Relaxed point defects in TiNb2 (C2/m)

Each is one defect in a periodic cell, named by the atoms that it adds and removes. Nearby atoms may have rearranged, and its site needn't be the most stable one. Unless it was free, the lattice is the bulk crystal's, which may come from another functional.

One interstitial H atom (HNb24Ti12, net moment 0.2 μB), relaxed in r2SCAN with the lattice free:
37
Lattice="6.2706 4.691 5.0427 -6.7068 5.2808 -5.0722 -0.3366 -0.0033 9.6572" pbc="T T T"
Ti -5.656 5.232 -3.821
Nb -3.589 5.112 -1.332
Ti -5.817 5.221 1.004
Nb -3.482 3.481 1.076
Nb -3.618 6.811 1.075
Nb -1.518 8.341 1.132
Nb -1.232 1.696 1.152
Ti 0.92 3.255 1.239
Nb -1.4 5.015 1.205
Ti 0.792 6.605 1.219
Nb -3.736 5.108 3.493
Ti -1.37 3.371 3.589
Nb 0.753 4.95 3.638
Ti -1.557 6.683 3.566
Nb 0.605 8.265 3.629
Nb 0.918 1.608 3.662
Nb 3 3.16 3.714
Nb 2.832 6.46 3.71
Nb -3.639 3.487 5.933
Nb -3.787 6.804 5.907
Nb -1.391 1.689 5.998
Nb -1.567 5.021 5.966
Nb -1.708 8.354 5.956
Ti 0.744 3.29 6.068
Nb 2.945 4.852 6.135
Ti 0.587 6.593 6.061
Ti -1.587 3.328 8.388
Ti -1.693 6.734 8.358
Nb 0.702 1.618 8.478
Nb 2.833 3.149 8.541
Nb 0.674 4.944 8.459
Nb 2.726 6.504 8.541
Nb 0.462 8.276 8.47
Ti 5.042 4.74 8.612
H -1.18 5.047 9.016
Nb 2.772 4.849 10.947
Ti 4.86 4.723 13.447

Cu in place of one Ti atom (CuNb36Ti17), relaxed in r2SCAN:
54
Lattice="-6.98 -5.0233 4.792 6.98 -5.0233 -4.792 12.9476 0 4.737" pbc="T T T"
Cu 8.159 -5.023 -3.811
Nb 7.804 -6.606 -1.392
Nb 14.428 -5.023 -1.368
Nb 7.804 -3.441 -1.392
Nb 3.313 -6.715 -1.209
Nb 10.005 -5.023 -1.238
Nb 3.313 -3.331 -1.209
Ti 5.505 -5.023 -0.999
Ti 7.7 -8.358 0.984
Ti 1.031 -6.68 1.046
Ti 14.324 -6.689 0.999
Ti 7.699 -5.023 1.011
Ti 1.031 -3.367 1.046
Ti 14.324 -3.358 0.999
Ti 7.7 -1.688 0.984
Nb 3.317 -8.36 1.194
Nb 9.936 -6.704 1.159
Nb 3.302 -5.023 1.184
Nb 16.596 -5.023 1.156
Nb 9.936 -3.343 1.159
Nb 3.317 -1.686 1.194
Nb -1.092 -8.456 1.319
Nb 5.512 -6.699 1.305
Nb -1.167 -5.023 1.312
Nb 12.12 -5.023 1.287
Nb 5.512 -3.348 1.305
Nb -1.092 -1.59 1.319
Nb 0.785 -5.023 3.445
Nb 14.048 -5.023 3.432
Nb 14.116 -8.372 3.471
Nb 2.996 -6.695 3.546
Nb 7.464 -6.69 3.46
Nb 2.996 -3.352 3.546
Nb 7.464 -3.356 3.46
Nb 14.116 -1.675 3.471
Nb 9.646 -8.372 3.562
Nb -3.621 -5.023 3.588
Nb 9.646 -5.023 3.569
Nb 9.646 -1.674 3.562
Ti 5.249 -8.365 3.703
Ti 11.895 -6.763 3.738
Ti -1.383 -6.736 3.713
Ti -1.383 -3.311 3.713
Ti 11.895 -3.284 3.738
Ti 5.249 -1.682 3.703
Ti 5.26 -5.023 3.751
Ti 7.335 -5.023 5.834
Nb 2.951 -5.023 5.94
Nb 9.577 -6.7 5.969
Nb 9.577 -3.346 5.969
Nb 5.138 -6.702 6.069
Nb -1.475 -5.023 6.056
Nb 5.138 -3.345 6.069
Ti 4.92 -5.023 8.476

Cu in place of one Nb atom (CuNb35Ti18), relaxed in r2SCAN:
54
Lattice="-6.98 -5.0233 4.792 6.98 -5.0233 -4.792 12.9476 0 4.737" pbc="T T T"
Ti 8.007 -5.023 -3.719
Nb 7.779 -6.722 -1.3
Nb 9.971 -5.023 -1.313
Nb 14.568 -5.023 -1.31
Nb 7.779 -3.324 -1.3
Nb 3.34 -6.709 -1.125
Nb 3.34 -3.338 -1.125
Ti 5.595 -5.023 -0.967
Ti 14.36 -6.651 1.016
Ti 7.687 -5.023 1.027
Ti 14.36 -3.396 1.016
Ti 7.706 -8.44 1.063
Nb 9.958 -6.705 1.095
Ti 0.98 -6.646 1.082
Ti 0.98 -3.4 1.082
Nb 9.958 -3.342 1.095
Ti 7.706 -1.607 1.063
Nb 3.25 -8.365 1.175
Nb 12.113 -5.023 1.167
Nb 16.623 -5.023 1.236
Nb 3.25 -1.682 1.175
Nb -1.168 -8.353 1.348
Nb 5.543 -6.746 1.315
Nb -1.278 -5.023 1.256
Nb 3.283 -5.023 1.254
Nb 5.543 -3.301 1.315
Nb -1.168 -1.693 1.348
Nb 7.463 -6.727 3.439
Nb 7.463 -3.32 3.439
Nb 14.109 -8.361 3.471
Nb 0.871 -5.023 3.496
Nb 9.646 -5.023 3.462
Nb 14.096 -5.023 3.475
Nb 14.109 -1.686 3.471
Ti 5.291 -8.444 3.58
Nb 9.677 -8.385 3.558
Nb 3.013 -6.699 3.572
Nb -3.671 -5.023 3.578
Nb 3.013 -3.348 3.572
Nb 9.677 -1.661 3.558
Ti 5.291 -1.602 3.58
Ti 11.882 -6.694 3.657
Ti -1.411 -6.603 3.747
Ti 5.27 -5.023 3.691
Ti -1.411 -3.444 3.747
Ti 11.882 -3.352 3.657
Ti 7.317 -5.023 5.777
Nb 9.573 -6.697 5.937
Nb 9.573 -3.349 5.937
Nb 5.183 -6.731 6.023
Cu -1.519 -5.023 5.999
Nb 3 -5.023 5.98
Nb 5.183 -3.316 6.023
Ti 4.951 -5.023 8.504

Au in place of one Ti atom (AuNb36Ti17), relaxed in r2SCAN:
54
Lattice="-6.98 -5.0233 4.792 6.98 -5.0233 -4.792 12.9476 0 4.737" pbc="T T T"
Au 8.109 -5.02 -3.75
Nb 14.422 -5.02 -1.367
Nb 7.832 -6.647 -1.321
Nb 7.832 -3.394 -1.32
Nb 3.333 -6.711 -1.204
Nb 10.025 -5.021 -1.223
Nb 3.332 -3.33 -1.205
Ti 5.559 -5.021 -1.03
Ti 7.715 -8.37 0.995
Ti 1.033 -6.725 1.043
Ti 14.314 -6.678 1.007
Ti 7.716 -5.021 1.02
Ti 14.315 -3.364 1.007
Ti 1.032 -3.316 1.042
Ti 7.715 -1.671 0.997
Nb 16.592 -5.021 1.143
Nb 3.384 -8.32 1.192
Nb 9.945 -6.697 1.17
Nb 3.293 -5.02 1.176
Nb 9.945 -3.345 1.171
Nb 3.384 -1.721 1.191
Nb -1.189 -8.388 1.289
Nb 5.545 -6.686 1.291
Nb -1.144 -5.021 1.313
Nb 12.136 -5.021 1.289
Nb 5.544 -3.356 1.291
Nb -1.189 -1.653 1.289
Nb 14.11 -8.334 3.43
Nb 0.807 -5.021 3.432
Nb 14.11 -1.707 3.429
Nb 3.006 -6.7 3.546
Nb 7.47 -6.691 3.472
Nb 14.069 -5.021 3.464
Nb 7.47 -3.351 3.472
Nb 3.006 -3.342 3.544
Nb 9.643 -8.365 3.554
Nb -3.608 -5.02 3.601
Nb 9.641 -5.021 3.58
Nb 9.643 -1.677 3.556
Ti 5.259 -8.359 3.712
Ti -1.37 -6.725 3.708
Ti 11.894 -6.74 3.723
Ti 5.271 -5.021 3.729
Ti -1.37 -3.316 3.707
Ti 11.894 -3.304 3.724
Ti 5.259 -1.682 3.711
Nb 2.953 -5.021 5.933
Ti 7.333 -5.021 5.852
Nb 9.566 -6.688 5.986
Nb 9.565 -3.354 5.987
Nb 5.128 -6.687 6.062
Nb -1.463 -5.02 6.066
Nb 5.127 -3.355 6.061
Ti 4.891 -5.02 8.453

Au in place of one Nb atom (AuNb35Ti18), relaxed in r2SCAN:
54
Lattice="-6.98 -5.0233 4.792 6.98 -5.0233 -4.792 12.9476 0 4.737" pbc="T T T"
Ti 8.015 -5.023 -3.732
Nb 7.79 -6.714 -1.293
Nb 9.984 -5.023 -1.341
Nb 14.6 -5.023 -1.292
Nb 7.79 -3.333 -1.293
Nb 3.328 -6.709 -1.108
Nb 3.328 -3.338 -1.108
Ti 5.593 -5.023 -0.959
Ti 14.361 -6.641 1.027
Ti 7.68 -5.023 1.029
Ti 14.361 -3.405 1.027
Ti 7.753 -8.405 1.083
Nb 9.968 -6.696 1.083
Ti 0.951 -6.619 1.121
Ti 0.951 -3.427 1.121
Nb 9.968 -3.351 1.083
Ti 7.753 -1.641 1.083
Nb 3.2 -8.33 1.166
Nb -1.324 -5.023 1.231
Nb 12.111 -5.023 1.155
Nb 3.2 -1.717 1.166
Nb -1.173 -8.366 1.343
Nb 5.536 -6.75 1.3
Nb 3.28 -5.023 1.272
Nb 16.614 -5.023 1.268
Nb 5.536 -3.296 1.3
Nb -1.173 -1.68 1.343
Nb 7.467 -6.723 3.441
Nb 9.645 -5.023 3.44
Nb 7.467 -3.324 3.441
Nb 14.095 -8.352 3.469
Nb 0.89 -5.023 3.534
Nb 14.079 -5.023 3.494
Nb 14.095 -1.694 3.469
Ti 5.31 -8.424 3.593
Nb 9.688 -8.384 3.573
Nb 3.016 -6.696 3.578
Nb -3.686 -5.023 3.565
Nb 3.016 -3.35 3.578
Nb 9.688 -1.663 3.573
Ti 5.31 -1.622 3.593
Ti 11.874 -6.698 3.651
Ti -1.402 -6.634 3.664
Ti 5.273 -5.023 3.684
Ti -1.402 -3.413 3.664
Ti 11.874 -3.349 3.651
Ti 7.317 -5.023 5.765
Nb 9.556 -6.698 5.938
Nb 9.556 -3.349 5.938
Nb 5.197 -6.727 6.023
Au -1.49 -5.023 5.969
Nb 3.021 -5.023 5.997
Nb 5.197 -3.32 6.023
Ti 4.952 -5.023 8.516

Co in place of one Ti atom (CoNb36Ti17, net moment 1.6 μB), relaxed in r2SCAN:
54
Lattice="-6.98 -5.0233 4.792 6.98 -5.0233 -4.792 12.9476 0 4.737" pbc="T T T"
Co 8.092 -5.022 -3.7
Nb 7.851 -6.614 -1.379
Nb 14.425 -5.021 -1.356
Nb 7.851 -3.427 -1.378
Nb 3.342 -6.707 -1.225
Nb 10.035 -5.021 -1.191
Nb 3.34 -3.333 -1.228
Ti 5.577 -5.019 -1.058
Ti 7.686 -8.347 0.986
Ti 1.047 -6.661 1.043
Ti 14.329 -6.724 1.03
Ti 7.72 -5.02 1.026
Ti 1.046 -3.378 1.042
Ti 14.331 -3.318 1.028
Ti 7.685 -1.696 0.987
Nb 3.321 -5.02 1.143
Nb 16.593 -5.021 1.13
Nb 3.274 -8.4 1.205
Nb 9.947 -6.707 1.182
Nb 9.945 -3.337 1.185
Nb 3.271 -1.64 1.202
Nb -1.07 -8.455 1.269
Nb 5.51 -6.686 1.282
Nb -1.167 -5.021 1.309
Nb 12.149 -5.021 1.297
Nb 5.506 -3.355 1.282
Nb -1.072 -1.585 1.27
Nb 0.781 -5.02 3.442
Nb 14.077 -5.019 3.411
Nb 3.002 -6.695 3.533
Nb 7.463 -6.682 3.477
Nb 7.463 -3.36 3.478
Nb 3.003 -3.348 3.53
Nb 9.635 -8.365 3.555
Nb 14.132 -8.42 3.561
Nb -3.597 -5.019 3.596
Nb 9.645 -5.021 3.6
Nb 9.633 -1.677 3.557
Nb 14.129 -1.619 3.561
Ti 5.262 -8.356 3.702
Ti 11.905 -6.752 3.713
Ti -1.367 -6.746 3.704
Ti 5.246 -5.022 3.727
Ti -1.366 -3.295 3.706
Ti 11.901 -3.289 3.715
Ti 5.262 -1.687 3.702
Nb 2.936 -5.022 5.919
Ti 7.315 -5.021 5.891
Nb 5.107 -6.7 6.045
Nb 9.585 -6.698 5.974
Nb 5.106 -3.345 6.045
Nb 9.584 -3.343 5.976
Nb -1.462 -5.021 6.062
Ti 4.888 -5.02 8.424

Co in place of one Nb atom (CoNb35Ti18, net moment 0.1 μB), relaxed in r2SCAN:
54
Lattice="-6.98 -5.0233 4.792 6.98 -5.0233 -4.792 12.9476 0 4.737" pbc="T T T"
Ti 7.987 -5.023 -3.722
Nb 7.76 -6.746 -1.306
Nb 9.95 -5.023 -1.311
Nb 14.599 -5.023 -1.285
Nb 7.76 -3.3 -1.306
Nb 3.343 -6.714 -1.12
Nb 3.343 -3.333 -1.12
Ti 5.607 -5.023 -0.98
Ti 14.362 -6.663 1.027
Ti 7.711 -5.023 1.009
Ti 14.362 -3.383 1.027
Ti 7.641 -8.488 1.097
Ti 1.014 -6.651 1.071
Nb 9.955 -6.707 1.096
Nb 12.11 -5.023 1.147
Ti 1.014 -3.395 1.071
Nb 9.955 -3.339 1.096
Ti 7.641 -1.558 1.097
Nb 3.29 -8.408 1.177
Nb 16.625 -5.023 1.244
Nb 3.29 -1.639 1.177
Nb 5.549 -6.723 1.321
Nb -1.252 -5.023 1.278
Nb 3.288 -5.023 1.268
Nb 5.549 -3.324 1.321
Nb -1.16 -8.342 1.358
Nb -1.16 -1.705 1.358
Nb 7.464 -6.72 3.44
Nb 7.464 -3.327 3.44
Ti 5.304 -8.501 3.494
Nb 14.096 -8.358 3.469
Nb -3.688 -5.023 3.55
Nb 0.853 -5.023 3.508
Nb 9.655 -5.023 3.462
Nb 14.12 -5.023 3.474
Nb 14.096 -1.689 3.469
Ti 5.304 -1.545 3.494
Nb 9.688 -8.374 3.563
Nb 3.016 -6.702 3.566
Nb 3.016 -3.344 3.566
Nb 9.688 -1.672 3.563
Ti 11.89 -6.679 3.655
Ti 5.261 -5.023 3.71
Ti 11.89 -3.367 3.655
Ti -1.429 -6.57 3.81
Ti -1.429 -3.476 3.81
Ti 7.305 -5.023 5.782
Nb 9.578 -6.694 5.929
Nb 9.578 -3.352 5.929
Nb 5.162 -6.748 6.012
Co -1.532 -5.023 5.961
Nb 2.996 -5.023 5.982
Nb 5.162 -3.298 6.012
Ti 4.943 -5.023 8.504

Cr in place of one Ti atom (CrNb36Ti17, net moment 1.1 μB), relaxed in r2SCAN:
54
Lattice="-6.98 -5.0233 4.792 6.98 -5.0233 -4.792 12.9476 0 4.737" pbc="T T T"
Cr 8.052 -5.023 -3.693
Nb 14.419 -5.023 -1.357
Nb 7.836 -6.666 -1.317
Nb 7.836 -3.381 -1.317
Nb 3.342 -6.705 -1.232
Nb 10.017 -5.023 -1.193
Nb 3.342 -3.341 -1.232
Ti 5.605 -5.023 -1.104
Ti 7.693 -8.356 1.002
Ti 1.049 -6.713 1.037
Ti 14.327 -6.72 1.018
Ti 7.708 -5.023 1.047
Ti 1.049 -3.333 1.037
Ti 14.327 -3.327 1.018
Ti 7.693 -1.69 1.002
Nb 3.296 -5.023 1.14
Nb 16.578 -5.023 1.111
Nb 3.297 -8.38 1.205
Nb 9.948 -6.701 1.191
Nb 9.948 -3.345 1.191
Nb 3.297 -1.666 1.205
Nb -1.144 -8.401 1.267
Nb 5.489 -6.688 1.256
Nb -1.141 -5.023 1.318
Nb 12.154 -5.023 1.294
Nb 5.489 -3.358 1.256
Nb -1.144 -1.645 1.267
Nb 0.787 -5.023 3.435
Nb 14.082 -5.023 3.418
Nb 9.636 -8.365 3.539
Nb 14.111 -8.396 3.5
Nb 3.002 -6.703 3.537
Nb 7.465 -6.689 3.479
Nb 7.465 -3.358 3.479
Nb 3.002 -3.344 3.537
Nb 9.636 -1.681 3.539
Nb 14.111 -1.65 3.5
Nb -3.63 -5.023 3.628
Nb 9.645 -5.023 3.604
Ti 5.257 -8.359 3.712
Ti -1.381 -6.723 3.718
Ti 11.895 -6.724 3.703
Ti 5.248 -5.023 3.683
Ti -1.381 -3.324 3.718
Ti 11.895 -3.322 3.703
Ti 5.257 -1.687 3.712
Nb 2.941 -5.023 5.917
Ti 7.329 -5.023 5.857
Nb 5.116 -6.687 6.036
Nb 9.588 -6.697 5.978
Nb 5.116 -3.359 6.036
Nb 9.588 -3.35 5.978
Nb -1.459 -5.023 6.085
Ti 4.899 -5.023 8.451

Cr in place of one Nb atom (CrNb35Ti18, net moment 2.3 μB), relaxed in r2SCAN:
54
Lattice="-6.98 -5.0233 4.792 6.98 -5.0233 -4.792 12.9476 0 4.737" pbc="T T T"
Ti 8.008 -5.023 -3.747
Nb 7.782 -6.718 -1.314
Nb 9.99 -5.023 -1.314
Nb 14.576 -5.023 -1.313
Nb 7.782 -3.329 -1.314
Nb 3.328 -6.702 -1.147
Nb 3.328 -3.345 -1.147
Ti 5.596 -5.023 -0.986
Ti 14.358 -6.674 1.009
Ti 7.706 -5.023 1.009
Ti 14.358 -3.373 1.009
Ti 7.711 -8.42 1.062
Ti 0.996 -6.661 1.064
Nb 9.964 -6.7 1.108
Ti 0.996 -3.386 1.064
Nb 9.964 -3.347 1.108
Ti 7.711 -1.627 1.062
Nb 3.254 -8.359 1.174
Nb 3.28 -5.023 1.239
Nb 12.127 -5.023 1.203
Nb 16.612 -5.023 1.234
Nb 3.254 -1.687 1.174
Nb -1.156 -8.366 1.345
Nb 5.533 -6.736 1.315
Nb -1.234 -5.023 1.278
Nb 5.533 -3.311 1.315
Nb -1.156 -1.681 1.345
Nb 14.088 -8.364 3.447
Nb 7.461 -6.707 3.439
Nb 7.461 -3.34 3.439
Nb 14.088 -1.682 3.447
Nb 0.813 -5.023 3.513
Nb 9.653 -5.023 3.479
Nb 14.086 -5.023 3.461
Ti 5.299 -8.452 3.599
Nb 9.679 -8.379 3.567
Nb 3.005 -6.697 3.568
Nb -3.669 -5.023 3.58
Nb 3.005 -3.35 3.568
Nb 9.679 -1.668 3.567
Ti 5.299 -1.595 3.599
Ti 11.882 -6.7 3.681
Ti 5.255 -5.023 3.71
Ti 11.882 -3.346 3.681
Ti -1.417 -6.652 3.759
Ti -1.417 -3.394 3.759
Ti 7.324 -5.023 5.774
Nb 9.584 -6.694 5.938
Nb 9.584 -3.352 5.938
Nb 5.173 -6.726 6.03
Cr -1.522 -5.023 6.005
Nb 3 -5.023 5.978
Nb 5.173 -3.321 6.03
Ti 4.939 -5.023 8.509

Fe in place of one Ti atom (FeNb36Ti17, net moment 0.6 μB), relaxed in r2SCAN:
54
Lattice="-6.98 -5.0233 4.792 6.98 -5.0233 -4.792 12.9476 0 4.737" pbc="T T T"
Fe 8.083 -5.023 -3.707
Nb 7.851 -6.629 -1.358
Nb 14.419 -5.023 -1.353
Nb 7.851 -3.418 -1.358
Nb 3.342 -6.709 -1.235
Nb 10.025 -5.023 -1.178
Nb 3.342 -3.338 -1.235
Ti 5.587 -5.023 -1.078
Ti 7.677 -8.349 0.993
Ti 1.048 -6.68 1.038
Ti 14.329 -6.728 1.028
Ti 7.708 -5.023 1.037
Ti 1.048 -3.366 1.038
Ti 14.329 -3.319 1.028
Ti 7.677 -1.698 0.993
Nb 3.311 -5.023 1.131
Nb 16.594 -5.023 1.115
Nb 3.265 -8.405 1.204
Nb 9.94 -6.706 1.194
Nb 9.94 -3.341 1.194
Nb 3.265 -1.642 1.204
Nb -1.076 -8.45 1.26
Nb 5.489 -6.691 1.269
Nb -1.156 -5.023 1.316
Nb 12.15 -5.023 1.302
Nb 5.489 -3.356 1.269
Nb -1.076 -1.597 1.26
Nb 0.778 -5.023 3.437
Nb 14.079 -5.023 3.409
Nb 9.63 -8.365 3.549
Nb 14.125 -8.419 3.541
Nb 2.998 -6.699 3.53
Nb 7.458 -6.686 3.48
Nb 7.458 -3.361 3.48
Nb 2.998 -3.348 3.53
Nb 9.63 -1.681 3.549
Nb 14.125 -1.628 3.541
Nb -3.608 -5.023 3.6
Nb 9.638 -5.023 3.612
Ti 5.255 -8.359 3.709
Ti -1.372 -6.744 3.705
Ti 11.899 -6.745 3.712
Ti 5.241 -5.023 3.708
Ti -1.372 -3.303 3.705
Ti 11.899 -3.302 3.712
Ti 5.255 -1.687 3.709
Nb 2.929 -5.023 5.915
Ti 7.309 -5.023 5.884
Nb 5.096 -6.697 6.037
Nb 9.588 -6.699 5.977
Nb 5.096 -3.349 6.037
Nb 9.588 -3.348 5.977
Nb -1.469 -5.023 6.07
Ti 4.888 -5.023 8.414

Fe in place of one Nb atom (FeNb35Ti18, net moment 0.4 μB), relaxed in r2SCAN:
54
Lattice="-6.98 -5.0233 4.792 6.98 -5.0233 -4.792 12.9476 0 4.737" pbc="T T T"
Ti 7.995 -5.02 -3.724
Nb 7.764 -6.745 -1.305
Nb 9.956 -5.021 -1.298
Nb 14.603 -5.021 -1.284
Nb 7.763 -3.296 -1.306
Nb 3.349 -6.709 -1.13
Nb 3.349 -3.332 -1.128
Ti 5.614 -5.021 -0.989
Ti 14.369 -6.667 1.024
Ti 7.718 -5.021 1.01
Ti 14.369 -3.375 1.025
Ti 7.628 -8.489 1.105
Ti 1.034 -6.659 1.064
Nb 9.958 -6.704 1.107
Ti 1.034 -3.382 1.064
Nb 9.958 -3.338 1.105
Ti 7.629 -1.552 1.105
Nb 3.308 -8.415 1.178
Nb 12.119 -5.021 1.157
Nb 16.63 -5.02 1.238
Nb 3.309 -1.626 1.18
Nb 5.542 -6.715 1.318
Nb -1.223 -5.02 1.284
Nb 3.296 -5.021 1.267
Nb 5.543 -3.327 1.319
Nb -1.148 -8.339 1.358
Nb -1.147 -1.701 1.358
Nb 7.466 -6.712 3.443
Nb 7.466 -3.33 3.443
Ti 5.307 -8.501 3.501
Nb 14.099 -8.356 3.461
Nb -3.682 -5.02 3.541
Nb 0.844 -5.021 3.513
Nb 9.662 -5.021 3.47
Nb 14.127 -5.02 3.469
Nb 14.1 -1.684 3.462
Ti 5.308 -1.542 3.503
Nb 9.694 -8.37 3.567
Nb 3.017 -6.699 3.571
Nb 3.018 -3.343 3.573
Nb 9.694 -1.671 3.565
Ti 11.898 -6.676 3.664
Ti 5.259 -5.022 3.72
Ti 11.899 -3.364 3.664
Ti -1.431 -6.573 3.812
Ti -1.43 -3.467 3.811
Ti 7.312 -5.022 5.785
Nb 9.59 -6.692 5.926
Nb 9.59 -3.35 5.924
Nb 5.163 -6.747 6.019
Fe -1.556 -5.02 5.967
Nb 2.994 -5.021 5.987
Nb 5.164 -3.296 6.019
Ti 4.948 -5.02 8.504
